Relaxed point defects in MoTe2O7 (P21/c)

Each is one defect in a periodic cell, named by the atoms that it adds and removes. Nearby atoms may have rearranged, and its site needn't be the most stable one. Unless it was free, the lattice is the bulk crystal's, which may come from another functional.

One interstitial Co atom (CoMo12O84Te24, charge -3, atomic moments summing to 1.9 μB), loosely relaxed in r2SCAN+rVV10:
121
Lattice="-4.137 -8.5921 -0.0582 -8.274 8.5921 -0.1164 -2.9803 0 -16.2479" pbc="T T T"
O -11.099 -1.244 -15.562
O -6.851 -0.802 -15.566
O -11.207 7.684 -15.593
Mo -11.25 0.836 -15.46
O -13.087 0.662 -15.374
O -9.241 0.862 -15.316
O -11.153 2.758 -15.333
Mo -7.351 -7.588 -15.165
Mo -7.436 1.109 -15.166
Co -12.994 2.58 -15.183
O -7.213 2.81 -15.225
O -4.905 1.295 -15.124
O -6.564 -5.945 -15.039
Te -9.966 -2.699 -14.599
Te -9.908 5.82 -14.517
Te -5.794 -2.572 -14.434
O -11.732 5.335 -14.203
O -11.73 -3.169 -13.964
O -7.592 -3.036 -13.961
O -11.248 0.873 -13.374
O -9.657 -1.405 -13.285
O -9.629 4.28 -13.337
O -7.113 -7.865 -13.246
O -9.64 -4.192 -13.243
O -5.465 -1.185 -13.243
O -7.265 0.879 -13.213
O -9.769 7.052 -13.139
Te -12.232 3.588 -13.047
O -5.534 -3.846 -12.928
Te -7.92 -4.676 -12.593
Te -7.913 3.819 -12.596
Te -11.034 -0.414 -12.055
Te -2.882 -0.516 -11.769
Te -6.865 -0.347 -11.842
O -5.291 -5.818 -11.459
O -13.523 -0.031 -11.298
O -9.333 0.092 -11.298
O -9.32 2.907 -11.349
O -5.117 2.913 -11.303
O -7.762 -3.412 -11.216
O -5.158 0.207 -11.22
O -7.729 5.111 -11.226
O -11.713 5.183 -11.218
O -11.435 1.183 -10.687
O -7.274 1.194 -10.516
O -3.078 1.146 -10.449
Te -13.247 1.575 -10.187
Te -9.071 1.622 -10.035
Te -4.782 1.795 -9.843
Mo -11.421 5.378 -9.508
O -9.843 -3.358 -9.398
O -5.69 -3.292 -9.34
Mo -7.407 -3.215 -9.315
O -11.758 -1.479 -9.343
O -7.729 -1.526 -9.256
O -9.684 5.268 -9.325
Mo -7.424 5.405 -9.333
O -3.427 -1.496 -9.181
O -7.828 -5.281 -9.068
O -7.846 3.333 -8.977
O -11.954 3.458 -9.012
O -7.696 -3.438 -7.419
O -7.63 5.253 -7.388
O -3.469 -3.3 -7.241
O -7.858 1.476 -7.075
O -3.726 1.511 -7.057
O -11.985 1.56 -7.129
Mo -8.075 3.187 -7.069
Mo -3.99 -5.325 -7.016
O -5.704 -5.219 -7.002
O -9.791 3.337 -7.023
O -5.753 3.317 -7.043
Mo -8.161 -5.36 -6.912
Te -10.498 -1.714 -6.465
Te -2.31 -1.801 -6.442
Te -6.294 -1.7 -6.319
O -12.271 -1.21 -5.93
O -8.118 -1.194 -5.872
O -4.014 -1.152 -5.848
O -10.204 -0.124 -5.27
O -7.886 -5.173 -5.181
O -6.026 -0.042 -5.224
O -7.725 3.481 -5.175
O -3.67 -5.104 -5.1
O -10.225 -2.924 -5.079
O -1.942 -0.147 -5.108
O -10.272 5.687 -5.086
O -6.041 -2.844 -4.925
Te -12.638 0.414 -4.708
Te -8.475 0.383 -4.6
Te -4.27 0.486 -4.606
Te -7.525 4.742 -3.783
Te -3.406 -3.833 -3.734
O -9.961 1.397 -3.393
O -5.782 -7.118 -3.286
Te -7.702 -3.679 -3.306
O -5.743 1.451 -3.336
O -8.285 -0.895 -3.224
O -4.076 -0.744 -3.152
O -9.961 4.2 -3.204
O -8.196 7.824 -3.174
O -5.826 4.248 -2.997
O -5.886 -4.265 -2.873
O -7.878 3.142 -2.536
O -3.75 -5.434 -2.406
O -3.785 3.165 -2.273
Te -9.642 2.593 -2.013
Te -5.517 -5.937 -1.88
Te -5.558 2.523 -1.846
O -7.946 -2.855 -1.534
O -10.283 -1.02 -1.317
Mo -3.693 -0.951 -1.281
Mo -7.865 -0.891 -1.274
O -6.179 -0.795 -1.307
O -1.978 -0.842 -1.3
Mo -7.869 7.551 -1.307
O -4.006 -2.641 -1.175
O -8.353 1.061 -1.203
O -8.226 5.865 -1.243
O -4.281 1.001 -0.968
O -4.124 -7.626 -0.867

One interstitial Co atom (CoMo12O84Te24, charge -2, atomic moments summing to 3 μB), loosely relaxed in r2SCAN+rVV10:
121
Lattice="-4.137 -8.5921 -0.0582 -8.274 8.5921 -0.1164 -2.9803 0 -16.2479" pbc="T T T"
Co -7.423 -4.298 -16.219
O -11.2 -0.909 -15.568
O -11.154 7.703 -15.569
O -7.015 -1.005 -15.43
O -11.288 2.829 -15.277
O -9.242 0.948 -15.167
O -13.327 1.079 -15.223
Mo -11.609 1.134 -15.238
O -7.221 2.759 -15.17
Mo -7.572 -7.568 -15.094
Mo -7.519 1.063 -15.143
O -7.401 -5.669 -15.014
O -5.131 0.898 -15.036
Te -5.825 -2.506 -14.561
Te -9.864 -2.631 -14.509
Te -9.877 5.986 -14.507
O -11.664 -3.1 -13.995
O -11.661 5.545 -13.979
O -7.572 -3.033 -13.882
O -9.583 -4.181 -13.292
O -11.281 0.855 -13.344
O -9.589 4.446 -13.268
O -7.115 -7.62 -13.171
O -5.498 -4.1 -13.24
O -9.64 -1.361 -13.167
O -7.219 0.831 -13.235
O -9.609 7.276 -13.199
O -5.524 -1.327 -13.12
Te -7.826 -4.727 -12.661
Te -12.072 3.934 -12.719
Te -7.865 3.87 -12.641
Te -11.056 -0.382 -11.934
Te -6.891 -0.429 -11.862
Te -2.769 -0.355 -11.795
O -9.273 2.93 -11.395
O -5.197 -5.629 -11.33
O -9.328 0.137 -11.269
O -13.447 0.164 -11.327
O -5.155 2.924 -11.328
O -11.81 5.159 -11.298
O -7.66 -3.455 -11.216
O -5.176 0.149 -11.211
O -7.621 5.12 -11.238
O -11.377 1.25 -10.658
O -7.241 1.197 -10.541
O -3.105 1.204 -10.444
Te -13.151 1.728 -10.092
Te -9.018 1.689 -10.036
Te -4.898 1.703 -9.96
O -9.736 -3.317 -9.383
Mo -7.315 -3.211 -9.358
O -11.721 -1.497 -9.383
O -9.72 5.29 -9.436
Mo -11.44 5.407 -9.414
Mo -7.313 5.391 -9.35
O -5.596 -3.298 -9.345
O -7.612 -1.516 -9.256
O -3.443 -1.487 -9.259
O -11.924 3.362 -9.128
O -7.803 -5.22 -9.004
O -7.778 3.352 -9.022
O -7.557 -3.386 -7.396
O -3.438 -3.388 -7.402
O -7.604 5.223 -7.434
O -11.865 1.503 -7.249
Mo -8.058 -5.393 -7.055
Mo -3.907 -5.396 -7.063
O -5.626 -5.325 -7.069
O -7.767 1.499 -7.126
O -3.653 1.501 -7.084
Mo -8.055 3.198 -7.088
O -9.769 3.302 -7.129
O -5.64 3.322 -6.997
Te -6.357 -1.75 -6.393
Te -10.545 -1.65 -6.442
Te -2.141 -1.645 -6.306
O -8.173 7.387 -5.862
O -8.135 -1.276 -5.837
O -3.968 -1.213 -5.837
O -7.676 -5.16 -5.192
O -3.561 -5.104 -5.206
O -10.186 -0.147 -5.192
O -7.763 3.478 -5.201
O -6.034 -2.995 -5.054
O -10.265 -2.932 -5.119
O -6.066 -0.204 -5.132
O -1.935 -0.108 -5.067
O -10.198 5.668 -5.1
Te -8.448 0.359 -4.559
Te -4.341 0.322 -4.474
Te -12.689 0.568 -4.512
Te -7.525 4.744 -3.809
Te -7.434 -3.937 -3.744
Te -3.361 -3.919 -3.727
O -9.827 1.346 -3.315
O -5.697 -7.188 -3.223
O -4.143 -1 -3.152
O -5.789 1.311 -3.206
O -9.879 4.165 -3.215
O -5.799 4.166 -3.183
O -5.733 -4.419 -3.068
O -8.235 -0.858 -3.127
O -8.2 7.841 -3.122
O -3.626 -5.646 -2.641
O -7.824 3.114 -2.478
O -3.743 3.057 -2.463
Te -9.614 2.602 -1.966
Te -5.532 2.642 -1.938
Te -5.338 -5.921 -1.673
O -10.307 -0.909 -1.288
Mo -7.887 7.557 -1.254
O -8.22 -2.805 -1.201
Mo -7.929 -1.104 -1.225
Mo -3.755 -1.054 -1.202
O -6.214 -1.005 -1.207
O -2.045 -0.972 -1.227
O -8.143 5.855 -1.235
O -4.122 -2.895 -1.089
O -8.374 0.974 -0.929
O -4.218 -7.544 -0.812
O -4.244 0.852 -0.795
